Relaxed structures: InP/Al0.625Ga0.375As0.8125Sb0.1875 on InP(001)

Each layer is strained to the substrate's lattice, and an alloy is one quasirandom cell.

A superlattice of the two layers (Al15As19Ga9In24P24Sb5), relaxed in r2SCAN:
96
Lattice="8.3226 0 0 0 8.3226 0 0 0 34.5233" pbc="T T T"
In 4.133 4.172 0.732
In 4.162 8.316 0.683
In 0 0.089 0.755
In 0.03 4.081 0.808
P 2.1 0.015 2.199
P 6.224 0.017 2.196
P 6.224 4.149 2.207
P 2.102 4.147 2.262
In 2.107 2.064 3.717
In 6.217 2.08 3.698
In 6.245 6.246 3.666
In 2.079 6.259 3.685
P 8.319 2.076 5.15
P 4.167 2.076 5.198
P 4.167 6.247 5.15
P 8.319 6.247 5.151
In 8.322 0.001 6.63
In 0.001 4.161 6.623
In 4.162 4.174 6.639
In 4.164 8.31 6.646
P 2.078 4.163 8.106
P 6.247 4.163 8.104
P 2.078 8.319 8.108
P 6.247 8.319 8.106
In 2.082 2.08 9.58
In 6.243 2.078 9.572
In 2.079 6.241 9.584
In 6.245 6.243 9.576
P 8.319 2.074 11.048
P 4.167 6.245 11.049
P 8.319 6.245 11.049
P 4.167 2.074 11.051
In 4.179 4.161 12.513
In 8.307 4.161 12.507
In 4.165 8.32 12.533
In 8.321 8.319 12.528
P 2.078 4.162 13.946
P 6.247 4.163 14.008
P 2.079 8.316 14.001
P 6.246 8.316 14.013
In 2.071 2.107 15.429
In 2.082 6.208 15.444
In 6.252 2.079 15.478
In 6.244 6.238 15.496
P 4.138 2.092 16.917
P 0.025 2.096 16.967
P 0.027 6.221 16.965
P 4.139 6.217 16.957
Al 4.063 0.011 18.131
Ga 4.149 4.133 18.22
Al 0.013 4.165 18.234
Al 0.103 8.315 18.163
As 2.099 0.017 19.605
Sb 6.229 0.01 19.599
As 2.092 4.146 19.606
As 6.23 4.137 19.59
Ga 2.164 6.236 20.948
Al 2.079 2.088 21.008
Ga 6.137 6.14 21.007
Al 6.247 2.178 21.088
As 0.017 2.101 22.434
As 4.146 2.1 22.384
Sb 0.002 6.231 22.434
As 4.141 6.222 22.434
Ga 4.161 0.035 23.769
Ga 4.141 4.128 23.798
Al 8.319 0.106 23.89
Ga 0.015 4.081 23.899
As 2.115 0.034 25.203
As 6.203 0.035 25.206
As 2.113 4.128 25.212
As 6.206 4.13 25.209
Al 2.179 6.228 26.501
Al 6.137 6.243 26.522
Al 2.103 2.096 26.601
Al 6.217 2.083 26.619
As 0.015 2.102 27.968
As 4.146 2.091 27.971
Sb 0.011 6.231 27.978
As 4.144 6.223 27.977
Al 4.071 0.014 29.304
Al 0.11 0.108 29.41
Ga 4.154 4.132 29.383
Al 0.005 4.064 29.479
As 2.128 0.045 30.815
Sb 6.214 0.033 30.819
As 2.114 4.126 30.807
As 6.208 4.112 30.807
Ga 2.167 6.237 32.131
Ga 6.145 6.139 32.203
Al 2.115 2.094 32.252
Al 6.217 2.18 32.344
As 0.026 2.112 33.611
Sb 0.014 6.22 33.617
As 4.138 6.219 33.61
As 4.142 2.107 33.66
